Relaxed point defects in Cs2Zn3Se4 (Ibam)

Each is one defect in a periodic cell, named by the atoms that it adds and removes. Nearby atoms may have rearranged, and its site needn't be the most stable one. Unless it was free, the lattice is the bulk crystal's, which may come from another functional.

One Zn vacancy (Cs16Se32Zn23), relaxed in r2SCAN+rVV10:
71
Lattice="11.9984 0 0 -5.9992 11.7581 0 -11.9984 0 14.314" pbc="T T T"
Cs 1.589 7.291 0.052
Cs -1.396 10.366 0.118
Se 4.497 1.581 1.985
Se -1.78 1.526 2.089
Se 1.303 4.273 2.162
Se 7.431 4.434 2.213
Se 4.777 7.573 2.193
Se 1.636 10.178 2.207
Se -1.448 7.493 2.313
Se -4.47 10.838 2.789
Zn 3.083 2.987 3.278
Zn -0.052 2.577 3.41
Zn 6.025 2.69 3.45
Zn 8.938 0 3.578
Zn -2.996 3.18 3.585
Zn -0.01 5.864 3.588
Zn 5.989 5.894 3.568
Zn 3.003 8.577 3.571
Zn 0.025 9.068 3.706
Zn -6.051 9.18 3.746
Zn -2.916 8.77 3.878
Se 1.529 0.919 4.368
Se 4.551 4.264 4.844
Se -4.363 1.58 4.95
Se 1.432 7.323 4.943
Se -1.222 4.184 4.963
Se -4.696 7.484 4.994
Se -7.779 10.232 5.067
Se -1.502 10.176 5.171
Cs 4.603 1.392 7.039
Cs -4.41 4.466 7.104
Cs -1.421 1.368 7.18
Cs 1.643 4.458 7.158
Cs -1.563 7.245 7.167
Cs -7.609 7.292 7.165
Cs -10.623 10.306 7.213
Cs -4.561 10.309 7.203
Se -4.339 1.548 9.328
Se 1.674 1.539 9.307
Se -7.331 4.333 9.316
Se -1.331 4.328 9.326
Se -10.645 7.418 9.367
Se -4.645 7.434 9.365
Se -7.642 10.197 9.372
Se -1.649 10.193 9.37
Zn -8.974 0 10.735
Zn -3 0 10.735
Zn -5.994 2.692 10.706
Zn 0.015 2.689 10.702
Zn -8.984 3.193 10.711
Zn -2.993 3.194 10.713
Zn -12.002 5.875 10.742
Zn -6.002 5.883 10.728
Zn -8.992 8.564 10.757
Zn -2.985 8.564 10.759
Zn -11.993 9.065 10.764
Zn -5.984 9.069 10.768
Se -7.648 1.565 12.1
Se -1.643 1.561 12.098
Se -10.644 4.323 12.105
Se -4.646 4.339 12.103
Se -7.331 7.43 12.144
Se -10.339 10.21 12.142
Se -13.33 7.424 12.154
Se -4.325 10.219 12.163
Cs -10.56 1.449 14.267
Cs -4.624 1.451 14.258
Cs -13.608 4.466 14.305
Cs -7.562 4.512 14.304
Cs -4.356 7.299 14.312
Cs -7.421 10.389 14.29
